Relaxed surfaces of Nb2O5 (C2/m)

Miller indices refer to the conventional cell with roughly a = 12.8 Å, b = 3.8 Å, c = 4.0 Å, beta = 90.8°. A slab's termination, or an adsorbate's site, needn't be the most stable one. Unless it was free, the lattice is the bulk crystal's, which may come from another functional.

A (311) slab (10 Nb and 25 O atoms), relaxed in r2SCAN:
35
Lattice="5.5211 0 0 -1.6057 7.6902 0 0 0 28.4616" pbc="T T F"
O 4.727 0.226 7.227
Nb 4.394 0.279 8.893
O 1.251 6.951 9.362
O 4.094 2.083 9.496
O 0.047 4.516 9.835
O -1.382 7.091 9.871
Nb 0.129 6.242 10.685
Nb 4.617 3.242 10.9
O 0.334 2.377 11.8
O 4.309 5.089 11.875
O 1.582 5.536 11.915
O 1.786 0.085 12.013
O 2.981 2.945 12.023
Nb 1.919 1.589 13.068
Nb 2.81 4.848 13.097
O 3.268 1.08 14.14
O 1.591 3.645 14.061
O 2.982 6.358 14.231
O 4.303 3.946 14.322
O 0.458 1.381 14.4
Nb 4.761 0.179 15.364
Nb 0.131 3.438 15.394
O 4.589 2.081 16.438
O 0.264 4.942 16.449
O -1.138 7.18 16.547
O 1.656 7.627 16.587
O 1.716 2.649 16.661
Nb 2.953 1.784 17.562
Nb 0.315 6.474 17.776
O 2.003 0.51 18.626
O 1.825 5.626 18.59
O 3.476 2.943 18.966
O -0.807 5.765 19.099
Nb 3.177 4.747 19.569
O 2.844 4.801 21.235

A (001) slab (8 Nb and 20 O atoms), relaxed in r2SCAN:
28
Lattice="3.8239 0 0 1.912 6.4474 0 0 0 30.8051" pbc="T T F"
O 3.824 1.953 7.247
Nb 3.824 1.893 8.938
O 1.912 6.385 9.194
O 1.912 2.477 9.261
O 3.824 4.15 9.273
Nb 1.912 4.57 9.708
O 3.824 1.956 11.316
O 1.912 4.632 11.447
Nb 3.824 1.974 13.075
O 3.824 0.091 13.406
O 1.912 2.489 13.35
O 3.824 4.162 13.411
Nb 1.912 4.656 13.708
O 3.824 2.047 15.338
O 1.912 4.645 15.468
Nb 3.824 2.037 17.097
O 3.824 0.154 17.399
O 1.912 2.531 17.394
O 3.824 4.204 17.455
Nb 1.912 4.719 17.73
O 3.824 2.061 19.358
O 1.912 4.737 19.489
Nb 3.824 2.122 21.097
O 1.912 2.543 21.532
O 3.824 4.215 21.544
O 3.824 0.308 21.611
Nb 1.912 4.799 21.867
O 1.912 4.739 23.558

A (100) slab (4 Nb and 10 O atoms), relaxed in r2SCAN:
14
Lattice="3.8239 0 0 0 3.9825 0 0 0 25.9924" pbc="T T F"
O 0 0.057 7.485
O 1.912 2.038 7.584
Nb 1.912 3.817 7.891
O 1.912 3.905 9.773
Nb 1.912 0.159 11.66
O 1.912 1.933 11.688
O 0 3.888 12.163
O 1.912 3.839 13.829
O 0 1.812 14.304
Nb 0 3.585 14.332
O 0 3.822 16.219
Nb 0 3.91 18.101
O 0 1.707 18.408
O 1.912 3.687 18.508

A (211) slab (18 Nb and 45 O atoms), relaxed in r2SCAN:
63
Lattice="5.5211 0 0 -0.3386 14.068 0 0 0 28.9858" pbc="T T F"
O 2.068 5.09 7.386
O 4.894 11.996 8.726
Nb 2.414 4.766 9.017
O 1.307 0.217 9.196
O 2.634 2.869 9.281
O 3.951 5.739 9.611
Nb 0.472 12.518 9.915
O 1.073 5.52 10.108
Nb 2.145 1.419 10.414
O 5.258 8.108 10.409
O 1.162 10.746 10.581
Nb 5.079 6.27 11.01
O 2.214 13.546 11.164
O 4.908 13.046 11.356
O 0.879 2.084 11.451
O 3.763 1.629 11.613
Nb 0.649 9.277 11.622
O 5.033 4.475 12.032
O 3.609 6.712 12.325
O 0.865 7.194 12.393
Nb 3.518 13.669 12.491
O 4.888 9.892 12.67
Nb 4.844 2.828 12.82
O 2.249 9.236 12.833
O 3.427 12.048 13.438
O 5.115 0.713 13.574
Nb 2.347 7.177 13.599
O 2.411 0.369 13.74
O 3.5 3.171 13.97
Nb 3.349 10.273 14.132
O 0.795 2.821 14.225
O 2.2 5.516 14.493
O 3.605 8.211 14.761
Nb 1.051 0.758 14.854
O 0.9 7.861 15.016
O 1.989 10.663 15.245
Nb 2.053 3.854 15.387
O 4.806 10.319 15.412
O 0.635 13.051 15.548
O 2.151 1.795 16.153
Nb 5.078 8.203 16.165
O 5.033 1.14 16.316
Nb 0.544 11.431 16.495
O 3.535 3.837 16.592
O 0.791 4.319 16.661
O 4.889 6.557 16.954
Nb 3.751 1.755 17.364
O 0.637 9.402 17.372
O 3.521 8.948 17.535
O 4.675 12.053 17.63
O 1.848 11.554 17.822
Nb 4.842 4.761 17.975
O 3.238 0.285 18.405
O 4.663 2.924 18.577
Nb 2.255 9.613 18.572
O 3.327 5.512 18.877
Nb 3.589 12.582 19.071
O 0.449 5.292 19.375
O 1.766 8.163 19.704
O 3.093 10.814 19.79
Nb 1.986 6.266 19.969
O 4.689 13.104 20.26
O 2.332 5.941 21.6

A (110) slab (8 Nb and 20 O atoms), relaxed in r2SCAN:
28
Lattice="3.9825 0 0 -0.0793 6.7245 0 0 0 28.0894" pbc="T T F"
O 0.083 1.941 7.459
O 2.011 3.901 7.668
Nb 3.769 3.762 8.077
O 0.048 5.709 8.371
Nb 0.267 0.754 8.953
O 2.058 0.864 9.106
O 3.884 3.08 9.782
O 0.003 0.753 11.018
O 1.868 2.751 11.715
Nb 3.638 2.766 11.772
O 3.896 4.585 12.261
Nb 0.166 6.424 12.672
O 1.94 6.443 12.703
O 3.903 1.728 13.405
O 3.903 6.285 14.684
O 1.884 1.57 15.386
Nb 3.658 1.589 15.418
O 3.911 3.427 15.829
Nb 0.185 5.247 16.318
O 1.956 5.262 16.374
O 3.9 0.535 17.072
O 3.923 4.932 18.308
O 1.845 0.425 18.983
Nb 3.637 0.535 19.136
O 3.775 2.303 19.719
Nb 0.055 4.251 20.012
O 1.812 4.112 20.422
O 3.741 6.071 20.63

A (221) slab (14 Nb and 35 O atoms), relaxed in r2SCAN:
49
Lattice="6.7249 0 0 -0.9932 8.7794 0 0 0 27.45" pbc="T T F"
O 2.997 6.275 6.564
O 0.627 6.32 7.947
Nb 2.601 5.945 8.176
O 2.679 4.047 8.55
O 4.434 6.51 8.903
Nb -0.513 6.509 9.417
O 0.623 2.444 9.522
O 1.949 7.031 9.916
Nb 2.499 2.79 9.98
O -0.31 4.945 10.221
O 2.732 0.928 10.359
O 4.425 3.012 10.412
Nb 6.209 2.985 10.936
O -0.398 7.787 10.937
Nb 1.752 8.089 11.394
O 1.843 3.589 11.505
O 6.271 1.451 11.872
O 3.486 8.273 12.104
O 1.61 6.266 12.439
O -0.397 4.096 12.682
Nb 5.332 8.277 12.678
O 1.656 0.045 13.02
Nb 1.633 4.644 13.222
O 5.334 6.606 13.34
O 3.463 4.628 13.725
O 1.593 2.65 14.11
Nb 5.294 4.611 14.228
O 6.264 0.431 14.43
Nb 1.595 0.979 14.772
O 0.599 5.159 14.768
O 5.316 2.989 15.011
O 3.441 0.982 15.346
O 0.656 7.805 15.578
O 5.084 5.666 15.945
Nb 5.175 1.166 16.056
O 0.6 1.468 16.513
Nb 0.718 6.27 16.514
O 2.502 6.244 17.038
O 4.195 8.327 17.091
O 0.511 4.31 17.229
O 4.978 2.224 17.534
Nb 4.428 6.465 17.47
O -0.421 6.811 17.928
Nb 0.714 2.746 18.033
O 2.493 2.745 18.547
O 4.248 5.208 18.9
Nb 4.326 3.31 19.274
O 6.3 2.935 19.504
O 3.929 2.981 20.886

A (621) slab (16 Nb and 40 O atoms), relaxed in r2SCAN with the first 26 atoms held:
56
Lattice="8.6296 0 0 -2.4685 8.4835 0 0 0 27.935" pbc="T T F"
O 4.005 0.148 11.805
Nb -0.13 4.119 11.882
O 7.056 0.187 11.956
Nb 3.143 4.738 12.03
O 1.477 0.225 12.107
O -0.123 2.455 12.499
O 3.1 2.652 12.754
O 1.5 4.882 13.146
Nb 8.463 0.369 13.223
O 4.551 4.92 13.297
Nb 3.107 0.988 13.371
O -1.028 4.959 13.448
O 6.002 7.189 13.84
O 0.595 7.385 14.095
O 1.463 1.132 14.487
O 4.514 1.171 14.638
Nb 5.958 5.103 14.564
Nb 0.602 5.722 14.712
O 7.565 1.209 14.789
O 5.965 3.439 15.181
O 0.558 3.636 15.436
O -1.042 5.866 15.828
Nb 5.922 1.353 15.905
O 2.009 5.904 15.979
Nb 0.565 1.972 16.053
O 5.06 5.943 16.13
O 5.805 7.341 6.722
O 5.838 4.832 8.294
Nb 5.884 6.809 8.331
O 4.385 7.527 9.249
O -1.309 7.761 9.177
O 1.604 7.806 9.535
O 5.719 1.591 9.645
Nb 5.613 3.464 9.616
O 4.114 3.93 10.497
Nb 0.004 7.796 10.591
Nb 3.21 8.263 10.558
O 6.916 3.974 10.735
O 1.485 4.059 10.919
O -0.165 6.155 11.132
O 3.175 6.441 11.381
O 3.422 8.133 16.554
O -1.868 8.42 16.803
O 7.58 2.032 17.016
O 2.149 2.117 17.2
Nb 6.593 6.778 17.344
O 4.951 2.161 17.438
Nb 3.386 6.311 17.377
Nb 3.452 2.626 18.319
O 3.346 4.5 18.29
O 4.993 6.769 18.4
O 2.211 7.048 18.686
O -0.724 6.814 18.758
O 3.227 1.259 19.641
Nb 0.712 7.765 19.604
O 0.791 7.234 21.213

A (111) slab (8 Nb and 20 O atoms), relaxed in r2SCAN:
28
Lattice="5.5211 0 0 1.267 6.6045 0 0 0 26.4161" pbc="T T F"
O 2.553 3.753 7.209
O 1.074 1.663 8.346
Nb 1.763 3.541 8.698
O 1.263 5.466 9.076
Nb 0.407 0.581 9.727
O 3.142 3.283 9.954
O 5.834 2.904 10.32
O 1.741 0.292 10.867
O 4.365 0.88 10.914
Nb 4.375 3.037 11.389
O 4.305 4.82 11.982
Nb 3.236 0.066 12.382
O 2.975 2.168 12.656
O 5.669 2.567 12.953
O 5.932 6.449 13.463
O 1.838 0.244 13.76
Nb 1.576 2.346 14.034
O 1.775 4.196 14.434
Nb 1.704 5.979 15.027
O 0.447 1.532 15.502
O 3.072 2.12 15.549
O 5.766 6.112 16.096
O 2.937 5.733 16.462
Nb 4.405 1.831 16.689
O 4.817 3.551 17.34
Nb 4.317 5.475 17.718
O 3.738 0.749 18.07
O 3.526 5.264 19.207

A (10-1) slab (12 Nb and 30 O atoms), relaxed in r2SCAN:
42
Lattice="3.8239 0 0 0 13.4489 0 0 0 27.0998" pbc="T T F"
O 0 2.6 7.276
O 1.912 11.517 7.903
Nb 0 11.758 8.458
O 0 0.151 8.622
Nb 0 2.099 8.898
O 1.912 8.715 9.244
O 1.912 2.532 9.358
O 0 4.075 9.915
O 0 11.157 10.084
Nb 1.912 4.331 10.48
O 1.912 6.201 10.478
Nb 1.912 8.138 10.851
O 0 1.394 11.139
O 0 8.518 11.339
O 1.912 10.083 11.89
O 1.912 3.849 12.151
Nb 0 10.454 12.317
O 0 12.37 12.488
Nb 0 0.794 12.791
O 1.912 7.343 13.093
O 1.912 1.173 13.239
O 0 2.721 13.861
O 0 10 14.006
Nb 1.912 3.1 14.309
O 1.912 4.973 14.611
Nb 1.912 6.888 14.783
O 0 0.045 14.949
O 0 7.26 15.21
O 1.912 8.824 15.761
O 1.912 2.499 15.961
Nb 0 9.205 16.249
O 0 11.142 16.622
Nb 0 13.012 16.62
O 1.912 6.186 17.016
O 1.912 13.268 17.185
O 0 1.362 17.741
O 0 8.627 17.856
Nb 1.912 1.795 18.202
O 1.912 3.742 18.478
Nb 1.912 5.585 18.642
O 0 5.825 19.197
O 1.912 1.294 19.824
